Relaxed structures from a DFT study of CF2 adsorbed on Si(110), with one H on each top Si atom

They can include metastable forms and reference structures, such as a clean host or a free molecule. Learned potentials proposed many of the starting structures, and made any amorphous part.

A slab (CF2H24Si60), relaxed in r2SCAN+rVV10 with the first 24 atoms held:
87
Lattice="11.531 0 0 0 10.8715 0 0 0 27" pbc="T T F"
H 0 0.874 5
H 3.844 0.874 5
H 7.687 0.874 5
H 1.922 3.203 5
H 5.766 3.203 5
H 9.609 3.203 5
H 0 6.309 5
H 3.844 6.309 5
H 7.687 6.309 5
H 1.922 8.639 5
H 5.766 8.639 5
H 9.609 8.639 5
Si 0 0 6.214
Si 3.844 0 6.214
Si 7.687 0 6.214
Si 1.922 4.077 6.214
Si 5.766 4.077 6.214
Si 9.609 4.077 6.214
Si 0 5.436 6.214
Si 3.844 5.436 6.214
Si 7.687 5.436 6.214
Si 1.922 9.513 6.214
Si 5.766 9.513 6.214
Si 9.609 9.513 6.214
Si 0 1.361 8.127
Si 3.844 1.359 8.129
Si 7.687 1.359 8.129
Si 1.923 2.717 8.128
Si 5.766 2.718 8.131
Si 9.608 2.717 8.128
Si 0 6.795 8.128
Si 3.845 6.795 8.129
Si 7.687 6.795 8.129
Si 1.923 8.154 8.128
Si 5.766 8.155 8.13
Si 9.609 8.154 8.128
Si 0 0.004 10.046
Si 3.845 0.002 10.049
Si 7.687 0.002 10.049
Si 1.923 4.075 10.047
Si 9.609 4.075 10.047
Si 0 5.431 10.043
Si 3.845 5.435 10.048
Si 7.687 5.435 10.048
Si 1.921 9.516 10.045
Si 5.766 9.514 10.05
Si 9.611 9.516 10.045
Si 5.766 4.075 10.054
Si 0.001 1.359 11.969
Si 3.84 1.358 11.973
Si 7.692 1.358 11.972
Si 1.921 2.722 11.971
Si 5.766 2.715 11.979
Si 9.611 2.722 11.971
Si 0 6.788 11.96
Si 3.842 6.798 11.963
Si 7.69 6.798 11.963
Si 1.918 8.15 11.957
Si 5.766 8.156 11.97
Si 9.614 8.15 11.957
Si 1.92 4.086 13.884
Si 5.766 4.121 13.866
Si 9.613 4.086 13.884
Si 0.001 5.43 13.876
Si 3.832 5.442 13.88
Si 7.7 5.442 13.879
Si 1.913 9.505 13.872
Si 5.766 9.522 13.885
Si 9.619 9.506 13.872
Si 3.83 10.848 13.874
Si 7.702 10.849 13.875
Si 0 10.859 13.877
H 3.796 0.845 15.091
H 7.735 0.846 15.091
H 0.001 0.855 15.094
H 1.916 3.209 15.093
H 9.617 3.209 15.093
H 0.001 6.31 15.084
H 3.843 6.318 15.089
H 7.689 6.318 15.089
H 1.915 8.632 15.084
H 5.766 8.647 15.096
H 9.617 8.632 15.084
H 5.76 1.996 15.397
C 5.768 3.083 15.523
F 4.67 3.407 16.287
F 6.876 3.393 16.276

A slab (CF2H24Si60), relaxed in r2SCAN+rVV10 with the first 24 atoms held:
87
Lattice="11.531 0 0 0 10.8715 0 0 0 27" pbc="T T F"
H 0 0.874 5
H 3.844 0.874 5
H 7.687 0.874 5
H 1.922 3.203 5
H 5.766 3.203 5
H 9.609 3.203 5
H 0 6.309 5
H 3.844 6.309 5
H 7.687 6.309 5
H 1.922 8.639 5
H 5.766 8.639 5
H 9.609 8.639 5
Si 0 0 6.214
Si 3.844 0 6.214
Si 7.687 0 6.214
Si 1.922 4.077 6.214
Si 5.766 4.077 6.214
Si 9.609 4.077 6.214
Si 0 5.436 6.214
Si 3.844 5.436 6.214
Si 7.687 5.436 6.214
Si 1.922 9.513 6.214
Si 5.766 9.513 6.214
Si 9.609 9.513 6.214
Si 0 1.36 8.124
Si 3.843 1.356 8.129
Si 7.688 1.356 8.13
Si 1.924 2.718 8.127
Si 5.766 2.713 8.126
Si 9.607 2.718 8.127
Si 0 6.799 8.126
Si 3.848 6.798 8.127
Si 7.683 6.798 8.127
Si 1.923 8.155 8.134
Si 5.766 8.158 8.128
Si 9.608 8.155 8.134
Si 1.93 4.094 10.032
Si 5.766 4.063 10.048
Si 9.601 4.094 10.032
Si 0 5.44 10.042
Si 3.856 5.439 10.044
Si 7.675 5.439 10.044
Si 0 10.865 10.037
Si 3.843 10.867 10.048
Si 7.689 10.867 10.049
Si 1.923 9.51 10.062
Si 5.766 9.509 10.054
Si 9.608 9.51 10.062
Si 0 1.438 11.881
Si 3.828 1.351 11.966
Si 7.703 1.351 11.966
Si 1.938 2.749 11.95
Si 5.766 2.691 11.963
Si 9.593 2.749 11.95
Si 0 6.783 11.971
Si 3.85 6.787 11.972
Si 7.682 6.787 11.972
Si 1.92 8.14 11.978
Si 9.611 8.14 11.978
Si 5.766 8.159 11.981
H 0 0.625 13.163
Si 1.921 4.085 13.881
Si 5.766 4.053 13.867
Si 9.61 4.085 13.881
Si 0 5.426 13.887
Si 3.856 5.408 13.88
Si 7.675 5.408 13.88
Si 5.766 9.554 13.877
Si 3.816 10.87 13.885
Si 7.714 10.87 13.885
Si 2.063 9.305 14.019
Si 9.468 9.306 14.019
Si 0 10.043 14.807
H 2.536 8.29 15.008
H 8.995 8.29 15.007
H 3.823 0.873 15.096
H 7.708 0.873 15.096
H 1.914 3.184 15.074
H 5.766 3.184 15.083
H 9.617 3.184 15.074
H 0 6.313 15.091
H 3.89 6.261 15.104
H 7.641 6.261 15.104
H 5.766 8.684 15.093
C 0 9.778 16.565
F 1.074 9.789 17.34
F 10.456 9.79 17.34

A slab (CF2H24Si60), relaxed in r2SCAN+rVV10 with the first 24 atoms held:
87
Lattice="11.531 0 0 0 10.8715 0 0 0 27" pbc="T T F"
H 0 0.874 5
H 3.844 0.874 5
H 7.687 0.874 5
H 1.922 3.203 5
H 5.766 3.203 5
H 9.609 3.203 5
H 0 6.309 5
H 3.844 6.309 5
H 7.687 6.309 5
H 1.922 8.639 5
H 5.766 8.639 5
H 9.609 8.639 5
Si 0 0 6.214
Si 3.844 0 6.214
Si 7.687 0 6.214
Si 1.922 4.077 6.214
Si 5.766 4.077 6.214
Si 9.609 4.077 6.214
Si 0 5.436 6.214
Si 3.844 5.436 6.214
Si 7.687 5.436 6.214
Si 1.922 9.513 6.214
Si 5.766 9.513 6.214
Si 9.609 9.513 6.214
Si 0.001 1.359 8.129
Si 3.844 1.359 8.129
Si 7.687 1.359 8.13
Si 1.922 2.718 8.129
Si 5.765 2.717 8.129
Si 9.61 2.717 8.129
Si 0 6.795 8.129
Si 3.844 6.795 8.129
Si 7.688 6.796 8.126
Si 1.922 8.154 8.129
Si 5.765 8.154 8.129
Si 9.61 8.154 8.129
Si 0.001 0.001 10.048
Si 3.844 0.002 10.049
Si 7.687 0.001 10.05
Si 1.922 4.076 10.049
Si 5.765 4.076 10.049
Si 9.61 4.076 10.048
Si 0.001 5.435 10.048
Si 3.844 5.435 10.048
Si 7.688 5.433 10.04
Si 1.923 9.513 10.048
Si 5.765 9.514 10.048
Si 9.61 9.515 10.048
Si 0.001 1.357 11.97
Si 3.845 1.358 11.971
Si 7.687 1.356 11.974
Si 1.923 2.718 11.969
Si 5.766 2.719 11.972
Si 9.609 2.716 11.969
Si 0.001 6.795 11.967
Si 3.845 6.795 11.967
Si 7.688 6.8 11.95
Si 1.923 8.154 11.968
Si 5.765 8.156 11.967
Si 9.612 8.156 11.967
Si 7.691 5.427 13.85
Si 1.924 4.086 13.88
Si 5.766 4.091 13.882
Si 9.613 4.087 13.878
Si 0.003 5.43 13.88
Si 3.843 5.432 13.881
Si 1.923 9.52 13.88
Si 5.767 9.513 13.884
Si 9.609 9.515 13.884
Si -0.001 10.86 13.88
Si 3.847 10.86 13.88
Si 7.687 10.857 13.884
H 0 0.864 15.092
H 3.847 0.863 15.093
H 7.688 0.862 15.096
H 1.924 3.213 15.094
H 5.778 3.221 15.098
H 9.6 3.219 15.096
H 0.001 6.303 15.093
H 3.84 6.309 15.092
H 7.693 6.334 15.051
H 1.923 8.645 15.092
H 5.766 8.634 15.093
H 9.61 8.638 15.093
C 7.32 6.738 17.216
F 6.171 6.117 17.316
F 8.193 5.886 17.692

A slab (CF2H24Si60), relaxed in r2SCAN+rVV10 with the first 24 atoms held:
87
Lattice="11.531 0 0 0 10.8715 0 0 0 27" pbc="T T F"
H 0 0.874 5
H 3.844 0.874 5
H 7.687 0.874 5
H 1.922 3.203 5
H 5.766 3.203 5
H 9.609 3.203 5
H 0 6.309 5
H 3.844 6.309 5
H 7.687 6.309 5
H 1.922 8.639 5
H 5.766 8.639 5
H 9.609 8.639 5
Si 0 0 6.214
Si 3.844 0 6.214
Si 7.687 0 6.214
Si 1.922 4.077 6.214
Si 5.766 4.077 6.214
Si 9.609 4.077 6.214
Si 0 5.436 6.214
Si 3.844 5.436 6.214
Si 7.687 5.436 6.214
Si 1.922 9.513 6.214
Si 5.766 9.513 6.214
Si 9.609 9.513 6.214
Si 0 1.359 8.128
Si 3.844 1.359 8.129
Si 7.687 1.359 8.129
Si 1.922 2.718 8.129
Si 5.766 2.718 8.129
Si 9.609 2.716 8.126
Si 0 6.796 8.129
Si 3.844 6.795 8.128
Si 7.687 6.796 8.129
Si 1.922 8.153 8.128
Si 5.765 8.154 8.128
Si 9.609 8.154 8.13
Si 3.844 -0.001 10.048
Si 1.922 4.078 10.048
Si 5.766 4.078 10.048
Si 9.609 4.079 10.04
Si 0 5.438 10.049
Si 3.844 5.436 10.048
Si 7.688 5.438 10.049
Si 1.922 9.511 10.048
Si 5.765 9.511 10.048
Si 0.001 10.87 10.047
Si 7.687 10.87 10.047
Si 9.609 9.512 10.05
Si 0.002 1.357 11.965
Si 3.844 1.358 11.968
Si 7.686 1.357 11.965
Si 1.922 2.718 11.966
Si 5.766 2.718 11.967
Si 9.609 2.712 11.952
Si 3.844 6.793 11.969
Si 7.69 6.797 11.97
Si 11.529 6.797 11.97
Si 1.922 8.153 11.969
Si 5.765 8.153 11.969
Si 9.609 8.161 11.978
Si 0.003 0 13.882
Si 7.685 0 13.883
Si 1.923 4.081 13.88
Si 5.765 4.081 13.88
Si 9.609 4.085 13.853
Si 0.001 5.424 13.88
Si 3.844 5.425 13.88
Si 7.686 5.424 13.879
Si 1.92 9.523 13.878
Si 5.767 9.523 13.878
Si 9.609 9.533 13.89
Si 3.844 10.863 13.879
H 9.608 3.174 15.049
H 0.016 0.881 15.088
H 3.844 0.866 15.091
H 7.672 0.881 15.089
H 1.92 3.208 15.093
H 5.768 3.208 15.093
H 3.844 6.299 15.093
H 7.697 6.292 15.097
H 11.521 6.292 15.097
H 1.92 8.649 15.091
H 5.767 8.649 15.091
H 9.609 8.656 15.1
C 9.627 2.193 17.1
F 10.678 2.827 17.552
F 8.61 2.857 17.584
